Relaxed structures from a DFT study of an adlayer of OH on Mo/N-terminated β-Mo2N(001)

They can include metastable forms and reference structures, such as a clean host or a free molecule. Learned potentials proposed many of the starting structures, and made any amorphous part.

A slab (H14Mo72N36O14), relaxed in rev-vdW-DF2 with the first 72 atoms held:
136
Lattice="12.0037 0 0 -3.0009 9.0027 0 0 0 25" pbc="T T F"
Mo 1.511 1.5 6
Mo 7.512 1.5 6
Mo -1.49 4.501 6
Mo 4.511 4.501 6
Mo 1.51 7.502 6
Mo 7.512 7.502 6
N 0.01 0 6.094
N 6.012 0 6.094
N 3.011 3.001 6.094
N 9.013 3.001 6.094
N 0.01 6.002 6.094
N 6.012 6.002 6.094
Mo 4.511 1.5 6.188
Mo 10.513 1.5 6.188
Mo 1.511 4.501 6.188
Mo 7.512 4.501 6.188
Mo -1.49 7.502 6.188
Mo 4.511 7.502 6.188
Mo 3.011 0 7.997
Mo 9.013 0 7.997
Mo 0.01 3.001 7.997
Mo 6.012 3.001 7.997
Mo 3.011 6.002 7.997
Mo 9.013 6.002 7.997
N 1.511 1.5 8.091
N 7.512 1.5 8.091
N -1.49 4.501 8.091
N 4.511 4.501 8.091
N 1.51 7.502 8.091
N 7.512 7.502 8.091
Mo 0.01 0 8.185
Mo 6.012 0 8.185
Mo 3.011 3.001 8.185
Mo 9.013 3.001 8.185
Mo 0.01 6.002 8.185
Mo 6.012 6.002 8.185
Mo 4.511 1.5 9.993
Mo 10.513 1.5 9.993
Mo 1.511 4.501 9.993
Mo 7.512 4.501 9.993
Mo -1.49 7.502 9.993
Mo 4.511 7.502 9.993
N 3.011 0 10.088
N 9.013 0 10.088
N 0.01 3.001 10.088
N 6.012 3.001 10.088
N 3.011 6.002 10.088
N 9.013 6.002 10.088
Mo 1.511 1.5 10.182
Mo 7.512 1.5 10.182
Mo -1.49 4.501 10.182
Mo 4.511 4.501 10.182
Mo 1.51 7.502 10.182
Mo 7.512 7.502 10.182
Mo 0.01 0 11.99
Mo 6.012 0 11.99
Mo 3.011 3.001 11.99
Mo 9.013 3.001 11.99
Mo 0.01 6.002 11.99
Mo 6.012 6.002 11.99
N 4.511 1.5 12.084
N 10.513 1.5 12.084
N 1.511 4.501 12.084
N 7.512 4.501 12.084
N -1.49 7.502 12.084
N 4.511 7.502 12.084
Mo 3.011 0 12.178
Mo 9.013 0 12.178
Mo 0.01 3.001 12.178
Mo 6.012 3.001 12.178
Mo 3.011 6.002 12.178
Mo 9.013 6.002 12.178
Mo 1.511 1.506 13.95
Mo 4.515 4.504 13.876
Mo 7.513 7.507 13.872
N 6.019 0.008 14.003
N 3.028 2.995 14.042
Mo 1.481 7.487 14.021
N 11.979 0.042 14.14
Mo 7.506 1.489 14.127
N 8.992 3.038 14.083
N 0.007 6.006 14.053
Mo 4.47 1.405 14.202
Mo 10.476 1.539 14.221
Mo -1.44 4.473 14.159
Mo 1.575 4.527 14.189
Mo 7.516 4.576 14.212
N 5.99 6.021 14.223
Mo -1.526 7.598 14.194
Mo 4.458 7.484 14.269
N 4.429 4.574 15.886
Mo 2.988 6.02 15.896
N 7.537 7.635 15.875
Mo 0.003 8.939 15.943
N 1.541 1.44 15.999
Mo 9.05 6.077 15.972
Mo 8.981 0.097 16.066
Mo 8.681 2.821 16.126
Mo 3.101 2.881 16.076
Mo -0.244 5.834 16.108
N 1.352 7.332 16.1
Mo 2.842 8.88 16.108
N 7.168 1.391 16.193
N 10.309 4.236 16.189
Mo 11.839 0.211 16.301
Mo 6.147 6.111 16.342
Mo 0.242 3.168 16.395
Mo 5.968 3.394 16.469
O 4.484 2.419 17.627
O -1.564 6.472 17.567
O 9.282 1.46 17.73
O 1.965 3.168 17.726
O 7.846 5.894 17.666
O 5.665 7.724 17.678
O -0.285 1.724 17.756
O 7.558 3.364 17.819
O 0.205 4.732 17.832
O 5.562 4.92 17.916
O 3.07 5.815 17.905
H -1.401 7.401 17.872
O -0.166 8.819 17.897
H 10.729 1.72 17.994
H 2.017 4.089 18.09
H 7.689 4.316 18.104
H 4.586 5.173 18.055
O 8.58 8.331 18.138
O 2.7 8.687 18.079
H 8.091 6.74 18.153
H -0.628 4.858 18.335
H 2.952 6.692 18.338
H 6.431 7.892 18.271
H 0.72 8.667 18.303
H 8.545 1.568 18.363
H 4.206 2.815 18.477
H 6.07 0.42 18.596
H 8.803 8.991 18.821

A slab (H16Mo72N36O16), relaxed in rev-vdW-DF2 with the first 72 atoms held:
140
Lattice="12.0037 0 0 -3.0009 9.0027 0 0 0 25" pbc="T T F"
Mo 1.511 1.5 6
Mo 7.512 1.5 6
Mo -1.49 4.501 6
Mo 4.511 4.501 6
Mo 1.51 7.502 6
Mo 7.512 7.502 6
N 0.01 0 6.094
N 6.012 0 6.094
N 3.011 3.001 6.094
N 9.013 3.001 6.094
N 0.01 6.002 6.094
N 6.012 6.002 6.094
Mo 4.511 1.5 6.188
Mo 10.513 1.5 6.188
Mo 1.511 4.501 6.188
Mo 7.512 4.501 6.188
Mo -1.49 7.502 6.188
Mo 4.511 7.502 6.188
Mo 3.011 0 7.997
Mo 9.013 0 7.997
Mo 0.01 3.001 7.997
Mo 6.012 3.001 7.997
Mo 3.011 6.002 7.997
Mo 9.013 6.002 7.997
N 1.511 1.5 8.091
N 7.512 1.5 8.091
N -1.49 4.501 8.091
N 4.511 4.501 8.091
N 1.51 7.502 8.091
N 7.512 7.502 8.091
Mo 0.01 0 8.185
Mo 6.012 0 8.185
Mo 3.011 3.001 8.185
Mo 9.013 3.001 8.185
Mo 0.01 6.002 8.185
Mo 6.012 6.002 8.185
Mo 4.511 1.5 9.993
Mo 10.513 1.5 9.993
Mo 1.511 4.501 9.993
Mo 7.512 4.501 9.993
Mo -1.49 7.502 9.993
Mo 4.511 7.502 9.993
N 3.011 0 10.088
N 9.013 0 10.088
N 0.01 3.001 10.088
N 6.012 3.001 10.088
N 3.011 6.002 10.088
N 9.013 6.002 10.088
Mo 1.511 1.5 10.182
Mo 7.512 1.5 10.182
Mo -1.49 4.501 10.182
Mo 4.511 4.501 10.182
Mo 1.51 7.502 10.182
Mo 7.512 7.502 10.182
Mo 0.01 0 11.99
Mo 6.012 0 11.99
Mo 3.011 3.001 11.99
Mo 9.013 3.001 11.99
Mo 0.01 6.002 11.99
Mo 6.012 6.002 11.99
N 4.511 1.5 12.084
N 10.513 1.5 12.084
N 1.511 4.501 12.084
N 7.512 4.501 12.084
N -1.49 7.502 12.084
N 4.511 7.502 12.084
Mo 3.011 0 12.178
Mo 9.013 0 12.178
Mo 0.01 3.001 12.178
Mo 6.012 3.001 12.178
Mo 3.011 6.002 12.178
Mo 9.013 6.002 12.178
Mo 7.519 1.5 13.849
Mo 4.492 4.502 13.839
Mo 1.498 1.521 13.863
Mo -1.496 4.511 13.943
Mo 1.514 7.505 13.88
Mo 7.539 7.491 13.879
N 3.009 3.004 13.991
N 9.014 2.996 13.997
N 0.026 0.011 14.192
Mo 7.469 4.504 14.229
N 0.017 6.012 14.191
N 5.99 6.011 14.167
N 3.017 9.002 14.174
Mo 4.543 1.507 14.258
Mo 10.567 1.546 14.269
Mo 1.477 4.496 14.287
Mo -1.489 7.497 14.27
Mo 4.514 7.514 14.277
N 4.5 4.438 15.845
N 1.53 7.509 15.843
N 1.475 1.539 15.882
N 7.515 1.576 15.854
Mo 5.989 3.005 15.889
N 7.459 7.577 15.857
Mo -0.026 2.998 15.954
N 10.489 4.533 16
Mo 8.969 6.064 15.954
Mo 3 2.955 16.075
Mo 9.038 3.018 16.083
Mo 8.861 0.041 16.346
Mo 3.205 5.984 16.335
Mo 5.923 6.017 16.299
Mo -0.111 8.971 16.324
Mo 3.137 9.002 16.326
Mo -0.033 5.974 16.407
Mo -2.846 8.936 16.355
O 4.57 0.75 17.628
O 1.627 5.291 17.641
O 7.519 5.361 17.569
O 10.59 0.535 17.717
O 9.163 7.272 17.664
O 3.104 7.508 17.769
O 5.954 7.511 17.753
O 0.262 7.564 17.812
O 1.522 0.38 17.924
O 7.51 0.52 17.919
O -0.116 2.907 17.911
O 5.891 3.044 17.852
O 4.624 5.494 17.892
O 2.872 2.964 17.989
O 8.822 3.065 17.977
H 1.555 1.344 18.144
H 7.57 1.49 18.107
H 5.279 2.302 18.102
H 4.813 4.53 18.064
H -2.069 6.838 18.125
H 2.174 7.489 18.099
H 11.272 2.17 18.171
H 2.24 3.691 18.233
H 8.204 3.819 18.196
O -0.896 5.562 18.215
H 7.642 6.088 18.217
H -0.938 4.583 18.345
H 5.126 7.477 18.285
H 7.517 8.844 18.405
H 4.487 0.269 18.474
H 1.478 5.731 18.503
H -0.415 7.581 18.518

A slab (H16Mo72N36O16), relaxed in rev-vdW-DF2 with the first 72 atoms held:
140
Lattice="12.0037 0 0 -3.0009 9.0027 0 0 0 25" pbc="T T F"
Mo 1.511 1.5 6
Mo 7.512 1.5 6
Mo -1.49 4.501 6
Mo 4.511 4.501 6
Mo 1.51 7.502 6
Mo 7.512 7.502 6
N 0.01 0 6.094
N 6.012 0 6.094
N 3.011 3.001 6.094
N 9.013 3.001 6.094
N 0.01 6.002 6.094
N 6.012 6.002 6.094
Mo 4.511 1.5 6.188
Mo 10.513 1.5 6.188
Mo 1.511 4.501 6.188
Mo 7.512 4.501 6.188
Mo -1.49 7.502 6.188
Mo 4.511 7.502 6.188
Mo 3.011 0 7.997
Mo 9.013 0 7.997
Mo 0.01 3.001 7.997
Mo 6.012 3.001 7.997
Mo 3.011 6.002 7.997
Mo 9.013 6.002 7.997
N 1.511 1.5 8.091
N 7.512 1.5 8.091
N -1.49 4.501 8.091
N 4.511 4.501 8.091
N 1.51 7.502 8.091
N 7.512 7.502 8.091
Mo 0.01 0 8.185
Mo 6.012 0 8.185
Mo 3.011 3.001 8.185
Mo 9.013 3.001 8.185
Mo 0.01 6.002 8.185
Mo 6.012 6.002 8.185
Mo 4.511 1.5 9.993
Mo 10.513 1.5 9.993
Mo 1.511 4.501 9.993
Mo 7.512 4.501 9.993
Mo -1.49 7.502 9.993
Mo 4.511 7.502 9.993
N 3.011 0 10.088
N 9.013 0 10.088
N 0.01 3.001 10.088
N 6.012 3.001 10.088
N 3.011 6.002 10.088
N 9.013 6.002 10.088
Mo 1.511 1.5 10.182
Mo 7.512 1.5 10.182
Mo -1.49 4.501 10.182
Mo 4.511 4.501 10.182
Mo 1.51 7.502 10.182
Mo 7.512 7.502 10.182
Mo 0.01 0 11.99
Mo 6.012 0 11.99
Mo 3.011 3.001 11.99
Mo 9.013 3.001 11.99
Mo 0.01 6.002 11.99
Mo 6.012 6.002 11.99
N 4.511 1.5 12.084
N 10.513 1.5 12.084
N 1.511 4.501 12.084
N 7.512 4.501 12.084
N -1.49 7.502 12.084
N 4.511 7.502 12.084
Mo 3.011 0 12.178
Mo 9.013 0 12.178
Mo 0.01 3.001 12.178
Mo 6.012 3.001 12.178
Mo 3.011 6.002 12.178
Mo 9.013 6.002 12.178
Mo 1.504 7.541 13.911
Mo 1.477 1.528 13.959
Mo 7.513 1.496 13.963
N 3.022 2.99 14.037
Mo 4.524 4.502 14.011
N 0.034 6.014 14.031
N 6.027 6 14.014
Mo 7.503 7.514 13.961
N 9.042 2.994 14.071
N -2.956 8.974 14.136
N 6.009 0.004 14.187
Mo 4.58 1.518 14.238
Mo 10.534 1.454 14.188
Mo 7.498 4.436 14.193
Mo -1.499 4.532 14.153
Mo 1.48 4.457 14.161
Mo 4.506 7.575 14.213
Mo -1.515 7.442 14.298
Mo 6.032 3.014 15.921
N 1.519 7.481 15.91
Mo 5.926 8.992 15.919
Mo 3.012 0.043 15.951
N 7.417 1.434 16.021
N 1.525 1.529 16.006
Mo 6.052 5.965 16.043
N 7.49 7.557 16.002
Mo 0.05 2.978 16.123
Mo 2.874 3.145 16.119
N 4.542 4.473 16.063
Mo 0.121 5.777 16.115
Mo 9.069 2.81 16.184
Mo 9.096 5.968 16.214
N 10.495 4.458 16.258
Mo 3.353 6.352 16.405
Mo 9.023 8.832 16.389
Mo 5.885 0.005 16.635
O 10.673 1.649 17.118
O 2.012 4.918 17.072
O 7.42 5.386 17.459
O -1.272 8.672 17.56
O 4.115 0.521 17.683
O 4.942 6.323 17.731
O 5.979 3.071 17.927
H -1.253 7.749 17.919
O 5.842 8.709 17.899
H 1.777 4.84 18.03
H 5.178 7.264 18.049
O 2.685 7.363 18.033
H 10.794 1.876 18.08
O 3.049 2.887 18.059
O 8.737 2.944 18.059
O 0.31 3.144 18.08
O 0.193 6.236 18.05
O 9.669 6.229 18.134
H 3.486 2.007 18.201
H 1.74 7.076 18.201
H 8.075 0.245 18.297
O 6.572 0.643 18.336
H 7.901 3.416 18.283
H 5.168 3.485 18.288
H 7.409 5.87 18.309
O 8.449 8.491 18.257
H 7.455 8.591 18.325
H 6.356 1.629 18.406
H 1.2 2.829 18.374
H -0.712 6.082 18.449
H 0.946 8.91 18.427
H 9.124 6.986 18.502

A slab (H16Mo72N36O16), relaxed in rev-vdW-DF2 with the first 72 atoms held:
140
Lattice="12.0037 0 0 -3.0009 9.0027 0 0 0 25" pbc="T T F"
Mo 1.511 1.5 6
Mo 7.512 1.5 6
Mo -1.49 4.501 6
Mo 4.511 4.501 6
Mo 1.51 7.502 6
Mo 7.512 7.502 6
N 0.01 0 6.094
N 6.012 0 6.094
N 3.011 3.001 6.094
N 9.013 3.001 6.094
N 0.01 6.002 6.094
N 6.012 6.002 6.094
Mo 4.511 1.5 6.188
Mo 10.513 1.5 6.188
Mo 1.511 4.501 6.188
Mo 7.512 4.501 6.188
Mo -1.49 7.502 6.188
Mo 4.511 7.502 6.188
Mo 3.011 0 7.997
Mo 9.013 0 7.997
Mo 0.01 3.001 7.997
Mo 6.012 3.001 7.997
Mo 3.011 6.002 7.997
Mo 9.013 6.002 7.997
N 1.511 1.5 8.091
N 7.512 1.5 8.091
N -1.49 4.501 8.091
N 4.511 4.501 8.091
N 1.51 7.502 8.091
N 7.512 7.502 8.091
Mo 0.01 0 8.185
Mo 6.012 0 8.185
Mo 3.011 3.001 8.185
Mo 9.013 3.001 8.185
Mo 0.01 6.002 8.185
Mo 6.012 6.002 8.185
Mo 4.511 1.5 9.993
Mo 10.513 1.5 9.993
Mo 1.511 4.501 9.993
Mo 7.512 4.501 9.993
Mo -1.49 7.502 9.993
Mo 4.511 7.502 9.993
N 3.011 0 10.088
N 9.013 0 10.088
N 0.01 3.001 10.088
N 6.012 3.001 10.088
N 3.011 6.002 10.088
N 9.013 6.002 10.088
Mo 1.511 1.5 10.182
Mo 7.512 1.5 10.182
Mo -1.49 4.501 10.182
Mo 4.511 4.501 10.182
Mo 1.51 7.502 10.182
Mo 7.512 7.502 10.182
Mo 0.01 0 11.99
Mo 6.012 0 11.99
Mo 3.011 3.001 11.99
Mo 9.013 3.001 11.99
Mo 0.01 6.002 11.99
Mo 6.012 6.002 11.99
N 4.511 1.5 12.084
N 10.513 1.5 12.084
N 1.511 4.501 12.084
N 7.512 4.501 12.084
N -1.49 7.502 12.084
N 4.511 7.502 12.084
Mo 3.011 0 12.178
Mo 9.013 0 12.178
Mo 0.01 3.001 12.178
Mo 6.012 3.001 12.178
Mo 3.011 6.002 12.178
Mo 9.013 6.002 12.178
Mo 4.502 4.486 13.832
Mo 1.51 1.526 13.869
Mo 7.524 1.491 13.853
Mo 10.5 4.504 13.939
Mo 1.523 7.506 13.87
Mo 7.548 7.493 13.874
N 9.011 2.994 13.996
N 3.013 3.005 14.061
N -0.004 6.035 14.148
N 0.027 0.021 14.188
Mo 1.433 4.54 14.204
Mo 7.456 4.497 14.23
N 5.995 6.01 14.162
N 3.024 8.993 14.196
Mo 4.555 1.485 14.263
Mo 10.567 1.554 14.278
Mo -1.471 7.52 14.283
Mo 4.51 7.505 14.268
N 4.519 4.437 15.838
N 1.545 7.486 15.833
N 7.5 1.541 15.861
N 1.505 1.553 15.891
Mo -0.03 2.996 15.949
Mo 6.004 3.007 15.878
N 7.464 7.587 15.851
N 10.455 4.512 15.996
Mo 8.976 6.059 15.963
Mo 9.004 2.998 16.084
Mo 2.826 3.188 16.129
Mo 8.859 0.042 16.344
Mo 5.941 6.025 16.292
Mo 3.269 6.06 16.303
Mo -2.873 8.943 16.34
Mo -0.141 8.936 16.316
Mo -0.094 5.988 16.378
Mo 3.114 8.952 16.364
O 1.741 4.876 17.274
O 7.547 5.354 17.547
O 10.566 0.534 17.709
O 9.138 7.288 17.667
O 4.595 0.745 17.751
O 5.956 3.062 17.845
O 3.01 7.446 17.815
O 0.313 7.51 17.806
O 5.984 7.505 17.755
O 1.492 0.353 17.919
O 7.508 0.47 17.93
O -0.163 2.873 17.906
O 4.645 5.515 17.88
O 3.016 2.861 18.028
O 8.816 3.022 17.986
H 1.469 1.317 18.138
H 7.588 1.438 18.125
H 5.511 2.232 18.143
H 4.79 4.547 18.058
H 2.051 7.361 18.071
H 3.626 2.088 18.16
H 11.205 2.151 18.154
H 8.19 3.761 18.217
H 1.757 4.647 18.231
O -0.8 5.508 18.198
H 7.67 6.072 18.206
H -2.067 7.001 18.161
H -0.866 4.524 18.304
H 5.172 7.456 18.308
H 7.495 8.833 18.387
H 4.562 0.158 18.53
H -0.29 7.404 18.571

A slab (H18Mo72N36O18), relaxed in rev-vdW-DF2 with the first 72 atoms held:
144
Lattice="12.0037 0 0 -3.0009 9.0027 0 0 0 25" pbc="T T F"
Mo 1.511 1.5 6
Mo 7.512 1.5 6
Mo -1.49 4.501 6
Mo 4.511 4.501 6
Mo 1.51 7.502 6
Mo 7.512 7.502 6
N 0.01 0 6.094
N 6.012 0 6.094
N 3.011 3.001 6.094
N 9.013 3.001 6.094
N 0.01 6.002 6.094
N 6.012 6.002 6.094
Mo 4.511 1.5 6.188
Mo 10.513 1.5 6.188
Mo 1.511 4.501 6.188
Mo 7.512 4.501 6.188
Mo -1.49 7.502 6.188
Mo 4.511 7.502 6.188
Mo 3.011 0 7.997
Mo 9.013 0 7.997
Mo 0.01 3.001 7.997
Mo 6.012 3.001 7.997
Mo 3.011 6.002 7.997
Mo 9.013 6.002 7.997
N 1.511 1.5 8.091
N 7.512 1.5 8.091
N -1.49 4.501 8.091
N 4.511 4.501 8.091
N 1.51 7.502 8.091
N 7.512 7.502 8.091
Mo 0.01 0 8.185
Mo 6.012 0 8.185
Mo 3.011 3.001 8.185
Mo 9.013 3.001 8.185
Mo 0.01 6.002 8.185
Mo 6.012 6.002 8.185
Mo 4.511 1.5 9.993
Mo 10.513 1.5 9.993
Mo 1.511 4.501 9.993
Mo 7.512 4.501 9.993
Mo -1.49 7.502 9.993
Mo 4.511 7.502 9.993
N 3.011 0 10.088
N 9.013 0 10.088
N 0.01 3.001 10.088
N 6.012 3.001 10.088
N 3.011 6.002 10.088
N 9.013 6.002 10.088
Mo 1.511 1.5 10.182
Mo 7.512 1.5 10.182
Mo -1.49 4.501 10.182
Mo 4.511 4.501 10.182
Mo 1.51 7.502 10.182
Mo 7.512 7.502 10.182
Mo 0.01 0 11.99
Mo 6.012 0 11.99
Mo 3.011 3.001 11.99
Mo 9.013 3.001 11.99
Mo 0.01 6.002 11.99
Mo 6.012 6.002 11.99
N 4.511 1.5 12.084
N 10.513 1.5 12.084
N 1.511 4.501 12.084
N 7.512 4.501 12.084
N -1.49 7.502 12.084
N 4.511 7.502 12.084
Mo 3.011 0 12.178
Mo 9.013 0 12.178
Mo 0.01 3.001 12.178
Mo 6.012 3.001 12.178
Mo 3.011 6.002 12.178
Mo 9.013 6.002 12.178
Mo 1.482 1.501 14.136
Mo 4.532 1.506 14.118
Mo 7.484 1.502 14.135
Mo 10.534 1.506 14.117
N 3 2.986 14.088
N 9.001 2.987 14.088
Mo 1.532 4.507 14.118
Mo 4.484 4.502 14.136
Mo 7.533 4.507 14.117
Mo 10.485 4.502 14.135
N -0.002 5.987 14.089
N 6 5.987 14.089
Mo -1.469 7.508 14.117
Mo 1.482 7.503 14.137
Mo 4.532 7.508 14.118
Mo 7.484 7.503 14.133
N 2.999 8.988 14.088
N 9.001 8.989 14.089
N 1.437 1.304 16.209
N 7.44 1.304 16.207
Mo 3.108 2.559 16.232
Mo 9.111 2.558 16.231
Mo 0.084 2.982 16.155
Mo 6.084 2.979 16.157
N 4.438 4.305 16.209
N 10.441 4.305 16.208
Mo 0.109 5.56 16.234
Mo 6.11 5.558 16.232
Mo 3.083 5.98 16.157
Mo 9.087 5.982 16.156
N 1.437 7.306 16.21
N 7.44 7.306 16.205
Mo 3.108 8.56 16.232
Mo 9.113 8.56 16.233
Mo 0.083 8.982 16.156
Mo 6.084 8.982 16.155
O 4.749 1.317 16.777
O 10.752 1.314 16.77
O 1.748 4.318 16.78
O 7.752 4.316 16.771
O -1.253 7.317 16.776
O 4.75 7.318 16.773
H 4.929 1.474 17.771
H 10.938 1.477 17.764
H 1.93 4.478 17.773
H 7.938 4.478 17.765
H -1.069 7.479 17.77
H 4.935 7.478 17.767
O 2.982 2.506 18.205
O 8.988 2.505 18.204
O 0.136 2.756 18.162
O 6.143 2.762 18.163
O -0.016 5.506 18.207
O 5.988 5.505 18.206
O 3.141 5.762 18.164
O 9.141 5.758 18.163
O 2.985 8.507 18.206
O 8.986 8.505 18.206
O 0.136 8.761 18.163
O 6.142 8.761 18.162
H 2.029 2.546 18.481
H 8.034 2.548 18.48
H -0.97 5.548 18.482
H 5.034 5.548 18.482
H 2.032 8.548 18.482
H 8.032 8.55 18.48
H 2.897 0.628 18.568
H 8.904 0.628 18.567
H -0.106 3.624 18.569
H 5.908 3.634 18.567
H 2.905 6.633 18.567
H 8.902 6.627 18.568
